Relaxed point defects in Cd2TeSe (P-4m2)

Each is one defect in a periodic cell, named by the atoms that it adds and removes. Nearby atoms may have rearranged, and its site needn't be the most stable one. Unless it was free, the lattice is the bulk crystal's, which may come from another functional.

Ge in place of one Te atom (Cd24GeSe12Te11, charge +4), relaxed in r2SCAN+rVV10:
48
Lattice="-4.4699 -8.9399 -6.2841 4.4699 -8.9399 6.2841 -8.9399 4.4699 6.2841" pbc="T T T"
Se -2.133 -11.16 -2.953
Se -6.734 -6.682 -2.934
Cd -2.348 -4.574 -1.56
Cd -2.248 -13.387 -1.461
Cd -6.645 -8.969 -1.54
Cd -2.188 -8.911 -1.519
Cd -6.833 -4.382 -1.533
Te -8.929 -8.885 0.016
Te -4.542 -13.298 0.115
Te -4.426 -8.892 0.081
Te -9.098 -4.466 0.11
Te -4.546 -4.45 0.051
Cd -0.328 -11.208 1.505
Cd -8.963 -6.732 1.728
Cd -4.513 -6.672 1.734
Cd -4.449 -2.266 1.725
Cd -8.947 -2.153 1.656
Cd -4.465 -11.055 1.798
Cd -0.043 -6.689 1.758
Cd 0.009 -15.273 2.18
Cd 0.07 -2.591 2.217
Se -6.788 -11.063 3.115
Se -6.748 -6.674 3.145
Se -2.247 -6.601 3.144
Se 2.223 -6.53 3.137
Se -6.726 -2.24 3.078
Se -11.079 -2.259 3.235
Se -2.254 -2.174 3.199
Se -2.247 -11.125 3.259
Cd -6.32 -13.283 4.285
Cd 1.792 -8.812 4.253
Cd -6.713 -4.452 4.533
Cd -6.665 -8.856 4.591
Cd -2.172 -8.81 4.598
Cd -2.246 -4.433 4.646
Cd -6.568 -0.145 4.586
Ge -8.922 2.671 4.871
Te -4.43 -8.956 6.209
Te -4.514 -4.345 6.218
Te -8.891 0.195 6.245
Te -8.852 -9.066 6.346
Te 0.043 -8.95 6.35
Te -8.836 -4.408 6.362
Cd -4.489 -6.647 7.655
Cd 0.364 -6.647 7.809
Cd -4.514 -2.186 7.925
Se -2.502 -6.708 9.519
Se -6.448 -6.714 9.553

Ge in place of one Te atom (Cd24GeSe12Te11, charge +3, atomic moments summing to 0.5 μB), relaxed in r2SCAN+rVV10:
48
Lattice="-4.4699 -8.9399 -6.2841 4.4699 -8.9399 6.2841 -8.9399 4.4699 6.2841" pbc="T T T"
Se -6.919 -6.747 -3.055
Cd -2.253 -9.146 -1.672
Cd -6.712 -9.042 -1.647
Cd -2.3 -13.632 -1.528
Cd -2.456 -3.778 -1.271
Te -0.068 -4.379 -0.068
Te -4.547 -13.34 0.026
Te -4.465 -8.852 -0.048
Te -0.035 -8.868 -0.036
Te -9.042 -4.669 0.103
Te -4.732 -4.478 0.059
Ge -11.766 -4.543 0.705
Cd -4.469 -11.064 1.624
Cd -0.19 -11.142 1.569
Cd -0.117 -6.631 1.625
Cd -8.729 -2.294 1.607
Cd -4.425 -6.727 1.744
Cd -4.483 -2.225 1.736
Cd -8.81 -6.955 1.84
Cd 0.233 -2.331 1.793
Cd -0.258 -15.276 1.993
Se -11.335 -2.938 2.529
Se -6.745 -10.982 3.035
Se -2.128 -2.18 3.007
Se -2.308 -11.094 3.168
Se -6.624 -6.69 3.227
Se -2.228 -6.675 3.187
Se -6.68 -2.196 3.221
Se -11.033 -6.957 3.291
Cd 1.765 -8.887 4.19
Cd -6.7 -13.188 4.311
Cd -2.353 -13.36 4.47
Cd -2.221 -4.376 4.522
Cd -6.738 0.071 4.592
Cd -6.637 -8.901 4.672
Cd -2.207 -8.88 4.683
Cd -6.699 -4.449 4.653
Te -4.426 -4.48 6.236
Te -4.506 -0.017 6.229
Te -8.925 -8.988 6.287
Te 0.073 -8.916 6.346
Te -4.442 -8.961 6.355
Cd -4.449 -6.667 7.931
Cd -0.137 -6.617 7.941
Cd -4.506 -2.254 7.859
Se -6.796 -6.677 9.258
Se -6.747 -2.184 9.294
Se -2.311 -6.612 9.485

Ge in place of one Te atom (Cd48GeSe24Te23, atomic moments summing to 1.1 μB), relaxed in r2SCAN+rVV10:
96
Lattice="8.9399 0 -12.5682 4.4699 13.4098 -6.2841 8.9399 4.4699 12.5682" pbc="T T T"
Se 11.16 11.192 -15.685
Cd 11.183 8.937 -14.257
Cd 11.15 13.422 -14.222
Cd 15.672 13.413 -14.21
Te 8.945 8.871 -12.566
Te 13.404 8.944 -12.553
Te 13.407 13.424 -12.557
Te 8.95 4.29 -12.52
Cd 8.922 6.597 -10.906
Cd 13.398 6.694 -10.881
Cd 8.935 11.136 -10.897
Cd 13.39 11.189 -10.871
Cd 17.871 15.653 -10.876
Cd 8.951 1.977 -10.818
Se 6.698 2.234 -9.405
Se 11.186 2.227 -9.391
Se 11.153 6.69 -9.431
Se 11.148 11.176 -9.412
Se 15.637 11.18 -9.427
Cd 6.708 4.474 -7.961
Cd 6.671 8.938 -7.951
Cd 11.144 8.929 -7.968
Cd 15.631 8.935 -7.98
Cd 6.458 13.397 -8.046
Cd 15.608 13.409 -7.953
Cd 11.163 4.473 -7.949
Cd 11.051 13.406 -7.933
Te 4.473 4.528 -6.267
Te 8.932 4.472 -6.26
Te 13.411 4.469 -6.285
Te 8.919 8.941 -6.274
Te 13.396 8.93 -6.293
Te 8.745 13.405 -6.328
Te 13.339 13.4 -6.292
Te 17.868 13.417 -6.291
Te 4.464 9.117 -6.228
Cd 8.931 2.238 -4.569
Cd 4.47 2.261 -4.601
Cd 8.943 6.715 -4.582
Cd 13.408 6.702 -4.598
Cd 4.466 6.803 -4.617
Cd 8.917 11.2 -4.614
Cd 13.41 11.164 -4.601
Cd 17.88 11.175 -4.614
Cd 13.405 15.642 -4.612
Cd 17.898 15.679 -4.632
Cd 4.473 11.416 -4.528
Se 15.66 6.707 -3.169
Se 11.157 11.174 -3.168
Se 11.159 15.632 -3.169
Se 15.66 15.646 -3.173
Se 6.687 2.235 -3.118
Se 11.177 2.241 -3.122
Se 6.695 6.719 -3.138
Se 11.183 6.703 -3.131
Se 15.652 11.149 -3.146
Se 6.714 11.19 -3.11
Se 20.11 11.169 -3.142
Cd 15.917 4.455 -1.759
Cd 2.222 4.462 -1.673
Cd 6.735 4.482 -1.671
Cd 11.291 4.475 -1.656
Cd 6.704 8.943 -1.667
Cd 15.683 8.919 -1.671
Cd 11.182 8.951 -1.692
Cd 11.171 13.402 -1.703
Cd 15.672 13.407 -1.715
Te 13.604 4.469 -0.063
Ge 0.008 0.003 0
Te 4.481 4.461 -0.001
Te 9.008 4.47 -0.014
Te 8.951 8.947 0.005
Te 13.419 8.929 -0.013
Te 8.969 13.409 0.023
Te 13.425 13.377 -0.047
Cd 13.408 15.603 1.637
Cd 4.444 2.206 1.669
Cd 8.951 6.7 1.682
Cd 13.438 6.67 1.651
Cd 8.952 11.175 1.704
Cd 13.415 11.163 1.671
Se 6.706 6.694 3.132
Se 11.205 6.689 3.119
Se 15.637 11.176 3.147
Se 11.189 15.624 3.111
Se 15.625 15.615 3.116
Se 11.198 11.187 3.157
Cd 6.699 4.453 4.585
Cd 11.178 4.46 4.588
Cd 11.205 8.925 4.58
Cd 11.197 13.422 4.619
Te 8.949 8.955 6.239
Te 8.938 4.458 6.267
Te 13.386 4.468 6.311
Cd 8.936 6.729 7.921
Se 11.156 6.718 9.401

Ge in place of one Te atom (Cd48GeSe24Te23, charge -1, atomic moments summing to 0.5 μB), relaxed in r2SCAN+rVV10:
96
Lattice="8.9399 0 -12.5682 4.4699 13.4098 -6.2841 8.9399 4.4699 12.5682" pbc="T T T"
Se 11.171 6.704 -15.707
Cd 11.152 13.432 -14.26
Cd 15.66 13.383 -14.269
Cd 11.158 8.929 -14.241
Te 13.409 8.93 -12.568
Te 8.936 13.409 -12.55
Te 13.409 13.408 -12.582
Te 8.94 4.309 -12.51
Te 8.933 8.894 -12.547
Cd 9.036 1.902 -10.912
Cd 8.913 6.607 -10.917
Cd 13.402 6.692 -10.883
Cd 8.906 11.16 -10.866
Cd 13.408 11.173 -10.89
Cd 17.869 15.633 -10.895
Se 6.744 2.228 -9.461
Se 11.22 2.23 -9.401
Se 6.699 6.724 -9.415
Se 11.153 6.696 -9.443
Se 6.708 11.232 -9.385
Se 11.172 11.171 -9.435
Se 15.646 11.172 -9.427
Cd 6.713 4.455 -8.008
Cd 11.178 4.469 -7.971
Cd 11.154 8.93 -7.975
Cd 15.642 8.935 -7.962
Cd 6.657 8.984 -7.966
Cd 11.168 13.408 -7.967
Cd 15.657 13.409 -7.963
Cd 6.547 13.534 -7.869
Te 4.493 4.519 -6.298
Te 8.937 4.475 -6.29
Te 13.407 4.471 -6.283
Te 8.92 8.949 -6.289
Te 13.396 8.925 -6.29
Te 8.93 13.406 -6.32
Te 13.417 13.404 -6.284
Te 17.889 13.411 -6.276
Te 4.467 9.1 -6.224
Cd 8.942 2.236 -4.612
Cd 4.484 2.265 -4.623
Cd 8.93 6.717 -4.609
Cd 13.429 6.695 -4.576
Cd 4.456 6.788 -4.634
Cd 8.905 11.208 -4.61
Cd 13.407 11.163 -4.596
Cd 17.872 11.17 -4.595
Cd 4.351 11.506 -4.624
Cd 13.411 15.641 -4.6
Cd 17.868 15.678 -4.612
Se 6.689 6.71 -3.151
Se 6.654 11.181 -3.184
Se 11.16 11.171 -3.152
Se 6.713 2.239 -3.147
Se 11.168 2.233 -3.143
Se 15.633 6.637 -3.105
Se 11.165 6.702 -3.149
Se 15.639 11.145 -3.125
Se 11.179 15.642 -3.142
Se 15.637 15.635 -3.135
Se 20.06 15.641 -3.099
Cd 2.193 4.462 -1.676
Cd 6.694 4.476 -1.686
Cd 11.192 4.47 -1.676
Cd 11.175 8.939 -1.686
Cd 15.671 8.883 -1.678
Cd 6.694 8.965 -1.712
Cd 11.177 13.403 -1.685
Cd 15.645 13.394 -1.679
Cd 15.823 4.35 -1.579
Te 4.453 4.46 0
Te 8.935 4.466 -0.004
Te 13.428 4.463 -0.036
Te 8.928 8.936 -0.003
Te 13.409 8.935 0.003
Te 8.94 13.393 0
Te 13.409 13.414 0.002
Cd 4.48 2.196 1.665
Cd 8.946 6.701 1.687
Cd 13.432 6.668 1.673
Cd 8.955 11.171 1.694
Cd 13.412 11.175 1.687
Cd 13.427 15.64 1.729
Se 6.703 6.698 3.145
Se 11.186 6.699 3.141
Se 11.148 15.603 3.111
Se 11.184 11.174 3.163
Cd 6.713 4.46 4.61
Cd 11.172 4.465 4.609
Cd 11.181 8.932 4.608
Cd 11.215 13.421 4.622
Te 8.94 4.465 6.301
Te 8.935 8.93 6.286
Cd 8.92 6.702 8.008
Se 11.203 6.748 9.383
Ge 8.955 4.462 12.454

Ge in place of one Te atom (Cd48GeSe24Te23, charge +1, atomic moments summing to 0.6 μB), relaxed in r2SCAN+rVV10:
96
Lattice="8.9399 0 -12.5682 4.4699 13.4098 -6.2841 8.9399 4.4699 12.5682" pbc="T T T"
Se 11.156 11.23 -15.651
Cd 11.197 8.941 -14.244
Cd 11.101 13.432 -14.13
Cd 15.734 13.424 -14.115
Te 8.964 8.767 -12.57
Te 8.976 4.096 -12.54
Te 13.412 8.957 -12.547
Te 13.409 13.426 -12.548
Cd 8.913 6.465 -10.912
Cd 13.407 6.7 -10.889
Cd 8.97 11.058 -10.945
Cd 13.401 11.199 -10.866
Cd 17.852 15.672 -10.868
Cd 8.9 1.849 -10.684
Se 11.147 6.649 -9.463
Se 11.192 2.182 -9.39
Se 6.702 6.694 -9.423
Se 11.151 11.156 -9.431
Se 15.637 11.178 -9.419
Se 15.643 15.64 -9.394
Se 6.656 2.23 -9.343
Cd 6.558 13.338 -8.129
Cd 11.151 4.453 -7.959
Cd 6.68 8.933 -7.962
Cd 11.134 8.898 -8.007
Cd 15.632 8.927 -7.986
Cd 11.074 13.396 -7.975
Cd 6.692 4.493 -7.917
Cd 15.598 13.396 -7.946
Te 13.406 4.45 -6.316
Te 8.934 4.456 -6.254
Te 8.925 8.919 -6.286
Te 13.382 8.931 -6.327
Te 8.774 13.409 -6.344
Te 13.334 13.391 -6.296
Te 17.864 13.409 -6.291
Te 4.469 4.616 -6.217
Te 4.462 9.312 -6.219
Cd 13.366 6.694 -4.653
Cd 8.933 2.227 -4.558
Cd 4.494 2.312 -4.607
Cd 8.95 6.696 -4.58
Cd 4.469 6.922 -4.586
Cd 13.435 11.147 -4.61
Cd 8.958 11.188 -4.639
Cd 17.879 11.163 -4.631
Cd 13.414 15.64 -4.626
Cd 17.895 15.653 -4.63
Cd 4.521 11.519 -4.356
Se 15.64 6.724 -3.237
Se 11.177 11.172 -3.173
Se 15.667 15.638 -3.17
Se 6.692 2.25 -3.114
Se 11.185 6.702 -3.128
Se 6.701 6.753 -3.135
Se 15.671 11.128 -3.145
Se 6.784 11.221 -3.06
Se 20.11 11.187 -3.147
Cd 15.84 4.509 -1.814
Cd 2.258 4.459 -1.704
Cd 6.748 4.502 -1.676
Cd 11.287 4.472 -1.669
Cd 15.685 8.896 -1.683
Cd 11.187 8.955 -1.689
Cd 11.193 13.409 -1.723
Cd 15.7 13.4 -1.722
Cd 6.726 8.946 -1.627
Te 13.445 13.373 -0.066
Te 4.489 4.474 -0.016
Te 9.012 4.478 -0.015
Te 13.599 4.464 -0.044
Te 13.434 8.936 -0.01
Te 8.974 8.966 0.031
Te 9.036 13.408 0.071
Te 17.818 17.877 0.082
Cd 13.401 15.597 1.605
Cd 4.457 2.225 1.651
Cd 8.955 6.707 1.684
Cd 13.419 6.688 1.659
Cd 13.41 11.176 1.668
Cd 8.971 11.174 1.755
Se 15.646 15.57 3.049
Se 6.692 2.227 3.098
Se 6.708 6.695 3.121
Se 11.205 6.699 3.138
Se 11.193 15.65 3.103
Se 11.227 11.21 3.194
Cd 6.706 4.457 4.569
Cd 11.183 4.456 4.587
Cd 11.231 8.926 4.594
Cd 11.183 13.457 4.623
Te 8.938 4.451 6.248
Te 8.958 8.954 6.224
Cd 8.941 6.722 7.882
Se 11.155 6.706 9.379
Ge 8.967 4.475 12.451
